Relaxed point defects in CaSiO3 (Pm-3m)

Each is one defect in a periodic cell, named by the atoms that it adds and removes. Nearby atoms may have rearranged, and its site needn't be the most stable one. Unless it was free, the lattice is the bulk crystal's, which may come from another functional.

One interstitial F atom (Ca16FO48Si16, charge -1), loosely relaxed in r2SCAN:
81
Lattice="7.1417 7.1417 0 7.1417 0 -7.1417 0 7.1417 -7.1417" pbc="T T T"
Si 8.928 8.908 -12.516
O 10.712 12.488 -12.474
Si 12.486 12.486 -12.489
O 8.924 10.72 -12.438
O 8.936 7.139 -12.144
O 5.378 5.353 -10.716
Ca 7.152 7.139 -10.704
Ca 10.708 7.142 -10.702
O 12.492 8.929 -10.715
O 8.934 8.993 -10.708
Ca 7.174 10.71 -10.715
Ca 10.678 10.713 -10.714
O 8.907 12.434 -10.721
Si 8.926 5.331 -8.954
Si 8.927 8.95 -8.954
O 8.928 10.703 -8.993
Si 5.369 5.344 -8.94
O 7.143 5.346 -8.915
O 3.587 5.377 -8.927
O 5.398 7.14 -8.932
O 8.924 7.141 -8.941
O 12.459 7.141 -8.937
O 3.586 8.902 -8.899
Si 5.369 8.937 -8.938
O 7.143 8.934 -8.942
O 10.711 8.929 -8.928
Si 12.486 8.938 -8.941
O 14.27 8.905 -8.912
O 12.497 10.711 -8.935
O 7.128 12.517 -8.887
Si 8.928 12.512 -8.91
O 8.925 2.129 -7.145
Ca 7.151 3.581 -7.142
Ca 10.703 3.579 -7.143
O 5.378 5.346 -7.143
O 8.944 5.348 -7.143
O 12.439 5.352 -7.144
F 1.769 7.136 -7.136
Ca 3.822 7.141 -7.144
Ca 7.187 7.14 -7.144
Ca 10.664 7.141 -7.144
Ca 14.013 7.142 -7.145
O 5.403 8.931 -7.143
O 8.92 8.933 -7.144
O 12.463 8.934 -7.143
Ca 7.155 10.704 -7.142
Ca 10.709 10.695 -7.143
O 8.95 12.145 -7.143
O 3.569 1.793 -5.359
O 7.128 1.758 -5.374
O 5.36 3.569 -5.352
Si 1.786 5.375 -5.378
O 3.585 5.373 -5.362
O 7.143 5.352 -5.371
O 5.392 7.139 -5.354
O 12.453 7.141 -5.352
O 3.586 8.909 -5.387
O 5.362 10.712 -5.355
O 7.13 12.526 -5.403
Si 5.344 1.795 -5.345
O 1.78 3.56 -5.295
Si 5.368 5.344 -5.348
Si 8.927 5.331 -5.333
O 8.93 7.14 -5.347
Si 5.369 8.936 -5.348
O 7.143 8.927 -5.345
Si 8.927 8.95 -5.333
O 1.793 1.848 -3.58
O 5.349 1.787 -3.571
Ca 0.034 3.568 -3.572
Ca 3.535 3.571 -3.573
O 1.764 5.288 -3.564
O 5.375 5.351 -3.573
Ca 7.152 7.139 -3.582
Ca 10.705 7.142 -3.582
O 8.93 7.142 -2.132
Si 1.786 1.765 -1.768
O 1.788 3.578 -1.848
O 5.354 3.57 -1.79
Si 5.344 5.344 -1.798
O 3.569 5.352 -1.812

One interstitial F atom (Ca16FO48Si16, charge +1), loosely relaxed in r2SCAN:
81
Lattice="7.1417 7.1417 0 7.1417 0 -7.1417 0 7.1417 -7.1417" pbc="T T T"
O 10.732 12.373 -12.554
O 7.166 5.483 -12.505
Si 9.106 8.915 -12.539
Si 12.518 12.507 -12.536
O 10.8 9.018 -12.382
O 6.108 8.91 -11.272
O 8.816 8.865 -10.792
Ca 7.225 7.022 -10.691
Ca 10.764 10.737 -10.721
Ca 7.231 10.798 -10.714
O 8.992 12.521 -10.743
O 12.49 12.51 -10.742
Ca 10.702 14.245 -10.713
O 10.726 8.837 -9.084
O 7.178 5.252 -8.994
Si 8.955 5.334 -8.954
Si 8.931 8.915 -8.978
Si 12.529 8.913 -8.999
O 9.031 10.698 -9.017
O 7.165 12.409 -8.982
Si 8.955 12.487 -8.96
O 3.596 5.422 -8.911
Si 5.389 5.363 -8.942
O 10.726 5.434 -8.93
O 5.497 7.125 -8.927
O 8.86 7.13 -8.926
O 3.571 8.801 -8.86
O 7.131 9.014 -8.904
O 12.448 10.71 -8.936
O 7.19 1.846 -8.844
Si 5.363 8.915 -8.767
O 5.293 10.714 -8.812
Ca 7.162 14.187 -7.252
Ca 7.197 3.608 -7.211
O 8.922 5.325 -7.168
O 5.434 5.396 -7.17
Ca 3.611 7.092 -7.158
Ca 7.184 7.117 -7.151
Ca 10.692 7.096 -7.224
O 12.43 8.854 -7.249
O 9.004 8.957 -7.189
Ca 3.605 10.725 -7.153
Ca 7.17 10.713 -7.157
Ca 10.705 10.739 -7.224
O 8.913 12.438 -7.176
O 5.339 8.865 -7.081
O 1.986 8.961 -7.145
F 7.328 1.656 -5.793
Si 5.202 1.778 -5.599
O 5.462 3.536 -5.544
O 3.559 1.914 -5.368
O 8.854 3.539 -5.356
O 3.594 5.234 -5.435
Si 1.812 5.347 -5.394
Si 5.383 5.321 -5.396
Si 8.963 5.344 -5.384
O 1.939 7.135 -5.425
O 9.06 7.137 -5.418
O 12.363 7.154 -5.436
O 7.184 8.808 -5.427
Si 8.934 8.921 -5.387
O 5.503 10.716 -5.396
O 8.825 10.708 -5.351
O 7.179 5.417 -5.344
O 5.3 7.108 -5.301
Si 5.42 8.913 -5.338
Ca 0.041 3.567 -3.583
Ca 3.525 3.612 -3.583
O 5.339 5.218 -3.602
O 1.85 5.374 -3.606
Ca 3.608 7.096 -3.594
Ca 7.186 7.121 -3.602
O 8.933 8.888 -3.582
O 5.514 8.961 -3.589
O 4.959 1.817 -3.293
O 5.461 7.119 -1.899
Si 1.834 1.766 -1.77
O 1.895 3.564 -1.829
Si 5.372 5.323 -1.809
O 8.863 7.113 -1.775
O 5.407 5.402 -0.027

One interstitial F atom (Ca16FO48Si16, atomic moments summing to 0.9 μB), loosely relaxed in r2SCAN:
81
Lattice="7.1417 7.1417 0 7.1417 0 -7.1417 0 7.1417 -7.1417" pbc="T T T"
Si 9.145 8.927 -12.601
O 7.15 5.528 -12.485
O 10.713 12.315 -12.502
Si 12.499 12.498 -12.49
O 10.831 9.06 -12.372
O 6.644 8.841 -11.681
O 8.967 8.828 -10.768
Ca 10.743 10.695 -10.683
O 12.492 12.4 -10.707
Ca 10.679 14.239 -10.707
Ca 7.218 7.026 -10.643
O 7.173 5.234 -8.967
O 5.479 7.113 -9.01
O 3.584 8.728 -9.007
O 10.733 8.83 -8.959
Si 8.92 8.915 -8.984
O 7.112 9.014 -9
O 9.016 10.697 -9.022
O 7.131 12.387 -8.962
Si 5.372 5.346 -8.939
Si 8.956 5.338 -8.931
O 3.578 5.414 -8.909
O 10.723 5.475 -8.914
O 8.84 7.129 -8.875
Si 5.321 8.91 -8.939
Si 12.54 8.916 -8.898
Si 8.93 12.481 -8.943
O 7.214 1.885 -8.796
O 5.289 3.553 -8.836
Ca 7.127 3.656 -7.165
O 5.416 5.436 -7.167
O 12.513 5.4 -7.153
Ca 3.631 7.102 -7.186
Ca 7.154 7.137 -7.159
Ca 10.694 7.138 -7.167
O 5.346 8.857 -7.152
O 2.291 9.015 -7.198
O 8.899 8.979 -7.189
Ca 7.143 10.679 -7.183
Ca 10.692 10.698 -7.178
O 8.884 12.399 -7.166
Ca 7.098 14.13 -7.24
O 8.926 5.291 -7.149
O 12.463 8.819 -7.107
Ca 3.664 10.771 -7.147
F 7.584 1.688 -6.219
O 5.402 3.582 -5.469
O 1.959 7.153 -5.467
O 3.567 5.245 -5.435
Si 5.35 5.34 -5.375
Si 8.946 5.325 -5.365
Si 1.795 5.367 -5.389
O 9.042 7.12 -5.427
O 7.153 8.783 -5.403
Si 8.899 8.918 -5.374
O 10.63 9.054 -5.419
O 5.541 10.714 -5.422
Si 5.182 1.768 -5.342
O 8.822 3.528 -5.32
O 7.154 5.426 -5.342
O 5.27 7.127 -5.296
O 12.262 7.099 -5.313
Si 5.409 8.925 -5.349
O 8.779 10.715 -5.313
Ca 0.034 3.549 -3.553
Ca 3.518 3.616 -3.608
Ca 7.153 3.616 -3.577
O 5.312 5.285 -3.586
O 1.846 5.42 -3.596
O 8.949 5.397 -3.579
Ca 3.6 7.149 -3.576
Ca 7.165 7.13 -3.58
O 8.886 8.861 -3.579
O 4.998 1.875 -3.509
O 5.493 8.987 -3.539
O 1.936 3.577 -1.863
O 5.477 7.136 -1.859
Si 1.862 1.777 -1.757
Si 5.348 5.335 -1.812
O 5.246 3.57 -1.726
O 8.829 7.111 -1.723

One O vacancy (Ca16O47Si16, charge +2), loosely relaxed in r2SCAN:
79
Lattice="7.1417 7.1417 0 7.1417 0 -7.1417 0 7.1417 -7.1417" pbc="T T T"
O 5.473 7.221 -12.495
O 8.839 7.206 -12.499
Si 9.159 8.927 -12.499
Si 12.519 12.482 -12.5
O 5.437 8.935 -10.776
O 8.826 8.923 -10.788
O 5.356 5.365 -10.721
O 8.931 5.365 -10.715
Ca 7.141 7.095 -10.665
Ca 10.744 10.746 -10.684
O 8.93 12.496 -10.716
Ca 10.681 14.256 -10.68
O 5.354 3.569 -8.919
O 8.928 3.566 -8.919
Si 5.356 5.358 -8.93
O 7.141 5.359 -8.926
Si 8.926 5.357 -8.926
O 1.792 7.147 -8.915
O 5.35 7.147 -8.938
O 8.932 7.147 -8.936
O 12.494 7.146 -8.927
O 3.57 8.931 -8.915
Si 5.373 8.928 -8.91
O 7.142 8.927 -8.926
Si 8.911 8.928 -8.915
O 10.711 8.929 -8.935
Si 12.515 8.928 -8.943
O 5.354 10.71 -8.926
O 8.93 10.708 -8.942
Si 8.927 12.498 -8.926
O 10.712 12.498 -8.929
Ca 7.145 3.619 -7.191
Ca 3.603 7.111 -7.171
Ca 10.68 7.116 -7.174
Ca 10.68 10.74 -7.175
O 5.444 1.783 -7.081
O 8.822 1.788 -7.067
O 5.353 5.35 -7.139
O 8.934 5.348 -7.135
O 1.792 5.361 -7.136
O 12.494 5.374 -7.138
Ca 7.142 7.144 -7.141
O 5.371 8.923 -7.138
O 8.914 8.93 -7.145
Ca 7.144 10.711 -7.141
Si 5.12 1.784 -5.358
O 5.458 3.494 -5.365
O 8.844 3.507 -5.353
Si 1.774 5.34 -5.355
O 3.577 5.352 -5.357
Si 5.376 5.372 -5.359
O 7.143 5.356 -5.357
Si 8.913 5.376 -5.355
O 10.718 5.373 -5.355
O 5.369 7.141 -5.351
O 8.908 7.145 -5.36
O 3.645 8.925 -5.359
Si 5.403 8.927 -5.355
O 7.141 8.934 -5.353
Si 8.879 8.928 -5.359
O 10.635 8.917 -5.362
O 5.358 10.714 -5.361
O 8.924 10.711 -5.354
O 7.146 12.487 -5.359
Ca 0.001 3.57 -3.572
O 5.353 5.338 -3.578
Ca 7.141 7.144 -3.572
O 5.365 8.934 -3.573
O 8.923 8.925 -3.572
Ca 3.54 3.598 -3.54
Ca 7.142 3.618 -3.524
Ca 3.605 7.109 -3.542
Si 1.77 1.786 -1.802
O 3.57 5.355 -1.786
Si 5.354 5.358 -1.787
O 7.141 5.358 -1.785
O 7.143 8.926 -1.793
Ca 3.602 3.605 -0.03
Ca 7.144 7.095 -0.047

One O vacancy (Ca16O47Si16, charge -2), loosely relaxed in r2SCAN:
79
Lattice="7.1417 7.1417 0 7.1417 0 -7.1417 0 7.1417 -7.1417" pbc="T T T"
Ca 7.146 7.153 -14.271
O 5.509 7.038 -12.536
O 8.78 7.042 -12.533
Si 8.885 8.92 -12.496
O 12.317 10.714 -12.478
O 9.162 10.852 -12.52
Si 12.502 12.474 -12.495
Ca 7.136 7.236 -10.809
Ca 7.143 3.61 -10.678
O 5.493 5.366 -10.692
O 8.792 5.371 -10.692
Ca 3.601 7.144 -10.685
Ca 10.69 7.137 -10.68
O 12.313 8.947 -10.711
Ca 10.677 10.729 -10.698
O 9.176 8.901 -10.57
O 1.894 7.121 -8.964
O 12.39 7.123 -8.962
O 7.143 8.8 -9.035
Si 12.499 8.933 -8.951
O 10.713 12.385 -9.049
O 5.486 3.593 -8.918
O 8.8 3.592 -8.922
Si 5.371 5.373 -8.913
Si 8.915 5.371 -8.915
O 5.231 7.138 -8.878
O 9.056 7.137 -8.874
Si 5.331 8.927 -8.893
Si 8.95 8.926 -8.888
O 5.481 10.715 -8.921
O 8.803 10.713 -8.928
Si 8.908 12.478 -8.947
O 7.143 5.482 -8.787
O 7.144 12.623 -8.794
O 3.55 9.043 -8.714
O 10.733 9.041 -8.718
O 5.518 1.756 -7.241
O 8.767 1.759 -7.24
O 1.903 5.316 -7.161
O 12.379 5.318 -7.16
Ca 3.511 7.129 -7.156
Ca 10.769 7.129 -7.152
Ca 7.143 10.717 -7.188
Ca 7.146 3.492 -7.064
Ca 3.593 3.6 -7.146
Ca 10.684 3.597 -7.143
O 5.221 5.406 -7.146
O 9.064 5.402 -7.146
Ca 7.142 7.139 -7.144
O 5.499 8.945 -7.12
O 8.784 8.948 -7.114
O 7.14 5.252 -5.492
O 3.542 8.797 -5.493
O 10.744 8.793 -5.497
O 7.143 12.276 -5.466
Si 5.399 1.787 -5.377
O 5.118 3.707 -5.386
Si 1.783 5.334 -5.353
Si 5.333 5.39 -5.358
Si 8.948 5.393 -5.356
O 1.967 3.574 -5.333
O 5.492 7.164 -5.335
O 8.791 7.166 -5.341
Si 5.338 8.939 -5.344
Si 8.95 8.941 -5.342
O 3.551 5.559 -5.231
O 10.731 5.552 -5.234
O 7.144 9.081 -5.197
Ca 7.137 3.362 -3.782
O 1.968 1.802 -3.567
Ca 3.609 3.579 -3.559
O 5.486 5.353 -3.569
O 8.795 5.357 -3.571
Ca 7.143 7.096 -3.568
O 5.12 1.765 -3.43
O 7.141 8.826 -2.01
O 3.574 5.244 -1.905
Si 1.784 1.787 -1.807
Si 5.38 5.337 -1.802

One O vacancy (Ca16O47Si16, charge -1, atomic moments summing to 0.7 μB), loosely relaxed in r2SCAN:
79
Lattice="7.1417 7.1417 0 7.1417 0 -7.1417 0 7.1417 -7.1417" pbc="T T T"
O 5.475 7.086 -12.509
O 8.81 7.085 -12.51
Si 8.898 8.926 -12.499
O 12.353 10.712 -12.486
O 9.076 10.781 -12.504
Si 12.497 12.484 -12.496
Ca 7.142 7.19 -10.769
Ca 7.142 3.588 -10.696
O 5.476 5.36 -10.701
O 8.808 5.361 -10.701
Ca 3.59 7.14 -10.697
Ca 10.695 7.14 -10.697
O 12.353 8.938 -10.714
Ca 10.692 10.72 -10.705
O 9.077 8.918 -10.644
O 7.142 8.806 -9.02
O 10.711 12.386 -9.039
O 5.476 3.582 -8.925
O 8.808 3.583 -8.926
Si 5.366 5.364 -8.92
Si 8.918 5.364 -8.92
O 1.898 7.135 -8.946
O 5.236 7.139 -8.902
O 9.048 7.139 -8.901
O 12.387 7.135 -8.947
Si 5.349 8.927 -8.908
Si 8.936 8.927 -8.908
Si 12.497 8.929 -8.941
O 5.484 10.715 -8.928
O 8.801 10.716 -8.929
Si 8.914 12.491 -8.934
O 7.142 5.476 -8.807
O 3.567 9.044 -8.786
O 10.717 9.044 -8.786
O 5.476 1.775 -7.198
O 8.809 1.776 -7.198
Ca 7.142 10.713 -7.16
Ca 7.142 0.032 -7.111
Ca 7.142 3.516 -7.095
Ca 3.59 3.586 -7.143
Ca 10.694 3.586 -7.142
O 1.897 5.335 -7.149
O 12.388 5.336 -7.149
O 5.237 5.38 -7.145
O 9.048 5.379 -7.145
Ca 3.542 7.134 -7.149
Ca 7.142 7.145 -7.14
Ca 10.743 7.134 -7.149
O 5.468 8.939 -7.126
O 8.817 8.94 -7.126
O 7.142 5.264 -5.477
O 3.539 8.814 -5.47
O 10.746 8.814 -5.47
O 7.142 12.338 -5.46
Si 5.386 1.785 -5.358
O 5.208 3.64 -5.364
Si 1.787 5.342 -5.354
Si 5.349 5.376 -5.357
Si 8.936 5.375 -5.357
O 1.931 3.57 -5.344
O 5.468 7.158 -5.346
O 8.817 7.157 -5.347
Si 5.344 8.935 -5.349
Si 8.941 8.935 -5.349
O 3.567 5.496 -5.24
O 10.718 5.496 -5.24
O 7.142 9.056 -5.228
Ca 7.142 3.466 -3.676
O 1.932 1.795 -3.572
Ca 3.593 3.578 -3.563
O 5.483 5.357 -3.569
O 8.801 5.358 -3.569
Ca 7.142 7.125 -3.571
O 5.207 1.778 -3.502
O 3.574 5.244 -1.898
O 7.142 8.824 -1.946
Si 1.787 1.788 -1.799
Si 5.37 5.349 -1.793
O 7.142 5.482 -1.661

One O vacancy (Ca16O47Si16, charge +1, atomic moments summing to 0.4 μB), loosely relaxed in r2SCAN:
79
Lattice="7.1417 7.1417 0 7.1417 0 -7.1417 0 7.1417 -7.1417" pbc="T T T"
O 8.813 7.173 -12.562
O 12.426 10.718 -12.569
Si 9.056 8.92 -12.506
Si 12.512 12.489 -12.5
O 5.48 7.172 -12.432
O 8.951 10.684 -12.432
Ca 7.148 3.579 -10.704
O 5.427 5.295 -10.714
O 8.869 5.425 -10.718
Ca 7.149 7.131 -10.701
O 8.955 8.863 -10.734
O 12.425 8.999 -10.718
Ca 7.148 10.712 -10.717
Ca 10.72 10.735 -10.7
Ca 10.708 14.266 -10.695
O 5.293 7.146 -8.999
O 12.437 7.148 -8.99
O 7.148 8.862 -8.998
O 8.868 10.717 -8.994
O 10.715 12.438 -8.993
O 5.424 3.567 -8.861
Si 5.364 5.355 -8.928
O 7.145 5.427 -8.86
Si 8.926 5.36 -8.93
O 1.858 7.147 -8.86
O 9 7.146 -8.865
Si 5.372 8.925 -8.911
Si 8.925 8.934 -8.911
Si 12.51 8.93 -8.943
O 3.579 8.995 -8.857
O 10.719 8.992 -8.854
O 5.426 10.706 -8.864
Si 8.925 12.501 -8.93
O 7.145 12.562 -8.863
Ca 3.572 3.594 -7.159
Ca 7.146 3.586 -7.159
Ca 3.587 7.124 -7.164
Ca 10.708 7.124 -7.163
Ca 7.148 14.271 -7.159
O 5.481 1.723 -7.114
O 8.817 1.854 -7.118
O 1.858 5.297 -7.138
O 9.004 5.292 -7.139
O 5.294 5.424 -7.142
O 12.436 5.428 -7.142
Ca 7.148 7.141 -7.147
O 5.443 8.86 -7.138
O 8.853 9 -7.14
Ca 7.144 10.719 -7.147
Si 5.24 1.782 -5.367
O 5.341 3.554 -5.424
Si 1.789 5.344 -5.356
O 7.15 5.288 -5.429
Si 5.373 5.379 -5.355
Si 8.925 5.377 -5.36
O 8.851 7.149 -5.428
O 3.606 8.851 -5.436
Si 5.388 8.934 -5.357
Si 8.908 8.931 -5.355
O 10.69 8.851 -5.436
O 7.15 12.424 -5.423
O 1.872 3.569 -5.289
O 3.58 5.434 -5.292
O 10.719 5.432 -5.291
O 5.446 7.149 -5.285
O 7.148 9.014 -5.276
O 1.869 1.721 -3.57
O 5.344 1.856 -3.603
Ca 3.576 3.588 -3.555
O 5.428 5.291 -3.571
O 8.866 5.422 -3.579
Ca 3.583 7.129 -3.555
Ca 7.152 7.141 -3.567
O 3.575 5.297 -1.852
O 7.148 8.866 -1.861
Si 1.786 1.788 -1.799
O 1.731 3.575 -1.849
Si 5.366 5.355 -1.788
Ca 3.586 3.591 -0.019

One O vacancy (Ca16O47Si16, charge +2), relaxed in HSE06:
79
Lattice="7.1417 7.1417 0 7.1417 0 -7.1417 0 7.1417 -7.1417" pbc="T T T"
O 5.472 7.222 -12.494
O 8.836 7.207 -12.501
Si 9.157 8.927 -12.499
Si 12.516 12.481 -12.499
O 5.439 8.934 -10.776
O 8.824 8.924 -10.788
O 5.356 5.364 -10.719
Ca 7.142 7.092 -10.663
Ca 10.741 10.746 -10.683
Ca 10.685 14.253 -10.679
O 5.353 3.568 -8.92
Si 5.358 5.357 -8.928
O 7.142 5.359 -8.926
Si 8.926 5.357 -8.928
O 1.793 7.148 -8.915
O 5.349 7.147 -8.937
O 8.933 7.147 -8.935
O 12.492 7.146 -8.928
O 3.569 8.931 -8.915
Si 5.371 8.928 -8.909
O 7.142 8.926 -8.931
Si 8.911 8.927 -8.911
O 10.71 8.929 -8.933
Si 12.513 8.928 -8.945
O 5.354 10.71 -8.926
O 8.931 10.708 -8.941
Si 8.926 12.499 -8.927
O 10.713 12.497 -8.929
Ca 7.142 3.622 -7.193
Ca 3.6 7.109 -7.173
Ca 10.684 7.112 -7.176
Ca 10.685 10.744 -7.176
O 5.445 1.782 -7.08
O 8.819 1.789 -7.066
O 8.934 5.349 -7.137
O 1.793 5.359 -7.138
O 5.352 5.352 -7.138
O 12.493 5.373 -7.137
Ca 7.142 7.142 -7.143
O 5.372 8.922 -7.14
O 8.915 8.93 -7.144
Ca 7.143 10.714 -7.143
Si 5.126 1.785 -5.358
O 5.459 3.494 -5.363
O 8.844 3.506 -5.353
Si 1.773 5.338 -5.357
O 3.576 5.354 -5.356
Si 5.374 5.374 -5.357
O 7.143 5.353 -5.357
Si 8.913 5.377 -5.357
O 10.717 5.372 -5.355
O 5.371 7.141 -5.351
O 8.909 7.144 -5.36
O 3.647 8.922 -5.36
Si 5.405 8.928 -5.356
O 7.142 8.935 -5.353
Si 8.879 8.928 -5.357
O 10.637 8.919 -5.362
O 5.359 10.715 -5.361
O 8.924 10.711 -5.354
O 7.144 12.492 -5.359
Ca 0.001 3.572 -3.57
O 5.353 5.341 -3.577
O 1.79 5.364 -3.575
O 8.932 5.355 -3.575
Ca 7.142 7.142 -3.57
O 5.365 8.933 -3.572
O 8.924 8.925 -3.571
Ca 3.545 3.601 -3.538
Ca 7.142 3.623 -3.521
Ca 3.601 7.109 -3.54
Si 1.77 1.786 -1.803
O 1.787 3.566 -1.778
O 3.571 5.355 -1.786
Si 5.357 5.357 -1.786
O 7.142 5.358 -1.785
O 7.142 8.926 -1.789
Ca 7.142 7.091 -0.051
Ca 3.6 3.605 -0.031

One O vacancy (Ca16O47Si16, charge +1, atomic moments summing to 0.4 μB), relaxed in HSE06:
79
Lattice="7.1417 7.1417 0 7.1417 0 -7.1417 0 7.1417 -7.1417" pbc="T T T"
O 8.814 7.176 -12.558
O 12.425 10.716 -12.567
Si 9.066 8.921 -12.507
Si 12.511 12.49 -12.5
O 5.48 7.173 -12.433
O 8.954 10.681 -12.433
Ca 7.148 3.579 -10.708
O 5.428 5.298 -10.714
O 8.868 5.426 -10.717
Ca 7.149 7.134 -10.7
O 8.958 8.866 -10.739
O 12.425 8.998 -10.717
Ca 7.148 10.714 -10.714
Ca 10.725 10.736 -10.698
Ca 10.705 14.265 -10.694
O 5.292 7.148 -8.997
O 12.438 7.149 -8.988
O 7.148 8.862 -8.995
O 8.869 10.716 -8.996
O 10.717 12.437 -8.993
O 5.427 3.57 -8.86
Si 5.365 5.358 -8.929
O 7.148 5.425 -8.861
Si 8.93 5.359 -8.929
O 1.859 7.145 -8.861
O 9.002 7.145 -8.868
Si 5.373 8.928 -8.914
Si 8.925 8.932 -8.914
Si 12.511 8.932 -8.94
O 3.579 8.996 -8.856
O 10.718 8.995 -8.853
O 5.427 10.709 -8.866
Si 8.928 12.5 -8.929
O 7.147 12.563 -8.865
Ca 3.565 3.594 -7.16
Ca 7.147 3.587 -7.154
Ca 3.591 7.122 -7.165
Ca 10.704 7.123 -7.165
Ca 7.148 14.272 -7.157
O 5.48 1.728 -7.111
O 8.818 1.853 -7.116
O 1.858 5.302 -7.138
O 9.004 5.291 -7.139
O 5.293 5.42 -7.142
O 12.436 5.428 -7.142
Ca 7.148 7.14 -7.147
O 5.445 8.861 -7.139
O 8.85 8.998 -7.142
Ca 7.146 10.719 -7.147
Si 5.229 1.78 -5.366
O 5.338 3.548 -5.422
Si 1.785 5.346 -5.356
O 7.148 5.291 -5.426
Si 5.372 5.374 -5.356
Si 8.923 5.373 -5.359
O 8.849 7.148 -5.424
O 3.609 8.848 -5.439
O 10.685 8.848 -5.438
Si 5.387 8.931 -5.357
Si 8.907 8.931 -5.357
O 7.148 12.42 -5.423
O 1.872 3.57 -5.29
O 3.578 5.435 -5.292
O 10.718 5.432 -5.29
O 5.446 7.145 -5.288
O 7.147 9.013 -5.276
O 1.869 1.721 -3.572
O 5.343 1.856 -3.605
Ca 3.57 3.59 -3.552
O 5.428 5.291 -3.572
O 8.867 5.419 -3.578
Ca 3.589 7.128 -3.551
Ca 7.15 7.142 -3.568
O 3.578 5.296 -1.852
O 7.148 8.865 -1.867
Si 1.785 1.788 -1.798
O 1.726 3.574 -1.847
Si 5.367 5.358 -1.788
Ca 3.59 3.593 -0.023

One O vacancy (Ca16O47Si16), loosely relaxed in HSE06:
79
Lattice="7.1417 7.1417 0 7.1417 0 -7.1417 0 7.1417 -7.1417" pbc="T T T"
O 5.407 7.131 -12.492
O 8.878 7.133 -12.503
Si 8.893 8.928 -12.497
O 10.68 8.92 -12.503
O 12.472 10.705 -12.505
Si 12.504 12.483 -12.497
Ca 3.58 7.14 -10.713
Ca 10.703 7.141 -10.711
Ca 7.144 7.155 -10.723
O 5.394 8.933 -10.701
O 8.885 8.923 -10.701
O 12.474 8.934 -10.722
Ca 10.703 10.714 -10.712
O 12.5 12.491 -10.711
O 5.358 3.571 -8.923
Si 5.358 5.357 -8.925
O 7.142 5.36 -8.926
Si 8.925 5.357 -8.93
O 1.789 7.143 -8.924
O 5.355 7.143 -8.933
O 8.931 7.143 -8.921
O 3.571 8.929 -8.921
Si 5.362 8.928 -8.911
O 7.143 8.925 -8.879
Si 8.923 8.928 -8.912
O 10.713 8.929 -8.925
Si 12.503 8.928 -8.945
O 5.357 10.713 -8.919
O 8.926 10.712 -8.93
Si 8.927 12.499 -8.93
O 10.712 12.496 -8.931
O 5.403 1.778 -7.157
O 8.879 1.79 -7.151
Ca 7.144 0.01 -7.132
Ca 3.584 3.574 -7.143
Ca 7.141 3.562 -7.13
Ca 10.704 3.574 -7.144
O 5.355 5.367 -7.14
O 8.929 5.354 -7.144
O 12.497 5.364 -7.14
Ca 3.563 7.138 -7.145
Ca 7.144 7.143 -7.14
Ca 10.723 7.14 -7.143
O 5.342 8.919 -7.132
O 8.945 8.934 -7.133
Ca 7.141 10.714 -7.141
O 8.93 12.492 -7.144
O 3.604 1.78 -5.362
Si 5.395 1.787 -5.358
O 1.813 3.563 -5.354
O 5.393 3.584 -5.365
O 8.887 3.581 -5.353
Si 1.781 5.342 -5.359
O 3.571 5.365 -5.355
Si 5.362 5.373 -5.355
O 7.142 5.402 -5.358
Si 8.922 5.373 -5.359
O 10.713 5.36 -5.355
O 8.942 7.152 -5.362
Si 5.345 8.929 -5.356
O 7.143 8.934 -5.353
Si 8.941 8.928 -5.356
O 7.143 12.444 -5.357
O 5.344 7.151 -5.347
O 1.812 1.783 -3.579
Ca 3.582 3.573 -3.571
Ca 7.14 3.558 -3.585
O 1.785 5.36 -3.574
O 5.357 5.352 -3.569
O 8.926 5.361 -3.575
Ca 7.145 7.144 -3.572
Ca 7.142 10.711 -3.573
Si 1.781 1.786 -1.801
O 1.783 3.571 -1.791
O 3.57 5.355 -1.787
Si 5.357 5.357 -1.784
O 7.141 5.358 -1.786
O 5.354 7.143 -1.795
O 7.142 8.926 -1.84

One O vacancy (Ca16O47Si16, charge -1, atomic moments summing to 0.7 μB), relaxed in HSE06:
79
Lattice="7.1417 7.1417 0 7.1417 0 -7.1417 0 7.1417 -7.1417" pbc="T T T"
O 5.48 7.081 -12.508
O 8.804 7.08 -12.509
Si 8.909 8.924 -12.501
O 12.351 10.709 -12.487
O 9.076 10.786 -12.503
Si 12.498 12.481 -12.496
Ca 7.142 7.19 -10.767
Ca 7.142 3.59 -10.694
O 5.477 5.359 -10.701
O 8.807 5.36 -10.701
Ca 3.592 7.141 -10.698
Ca 10.693 7.141 -10.698
O 12.351 8.937 -10.716
Ca 10.69 10.719 -10.706
O 9.076 8.919 -10.64
O 7.142 8.804 -9.013
O 10.71 12.383 -9.041
O 5.478 3.582 -8.926
O 8.806 3.582 -8.927
Si 5.365 5.363 -8.92
Si 8.919 5.363 -8.92
O 1.902 7.135 -8.946
O 5.234 7.14 -8.902
O 9.051 7.14 -8.901
O 12.382 7.135 -8.947
Si 5.349 8.928 -8.905
Si 8.935 8.928 -8.905
Si 12.498 8.93 -8.945
O 5.485 10.716 -8.926
O 8.8 10.716 -8.927
Si 8.914 12.492 -8.933
O 7.142 5.479 -8.805
O 3.567 9.046 -8.785
O 10.718 9.046 -8.785
O 5.481 1.776 -7.203
O 8.804 1.777 -7.204
Ca 7.142 10.715 -7.164
Ca 7.142 0.031 -7.112
Ca 7.142 3.518 -7.094
Ca 3.592 3.585 -7.142
Ca 10.693 3.585 -7.142
O 1.901 5.335 -7.148
O 12.383 5.336 -7.148
O 5.235 5.381 -7.144
O 9.05 5.38 -7.144
Ca 3.542 7.135 -7.149
Ca 7.142 7.142 -7.142
Ca 10.742 7.135 -7.149
O 5.471 8.938 -7.125
O 8.814 8.939 -7.125
O 7.142 5.271 -5.478
O 3.548 8.811 -5.473
O 10.737 8.811 -5.473
O 7.142 12.328 -5.462
Si 5.376 1.783 -5.359
O 5.208 3.644 -5.363
Si 1.787 5.339 -5.354
Si 5.349 5.379 -5.356
Si 8.935 5.379 -5.356
O 1.934 3.568 -5.345
O 5.471 7.159 -5.347
O 8.813 7.159 -5.348
Si 5.348 8.935 -5.349
Si 8.937 8.935 -5.349
O 3.566 5.498 -5.239
O 10.718 5.498 -5.239
O 7.142 9.058 -5.226
Ca 7.142 3.471 -3.671
O 1.933 1.795 -3.574
Ca 3.595 3.577 -3.564
O 5.483 5.359 -3.568
O 8.801 5.36 -3.568
Ca 7.142 7.121 -3.569
O 5.208 1.779 -3.498
O 7.142 8.821 -1.956
O 3.574 5.242 -1.899
Si 1.787 1.788 -1.803
Si 5.37 5.35 -1.792
O 7.142 5.485 -1.658
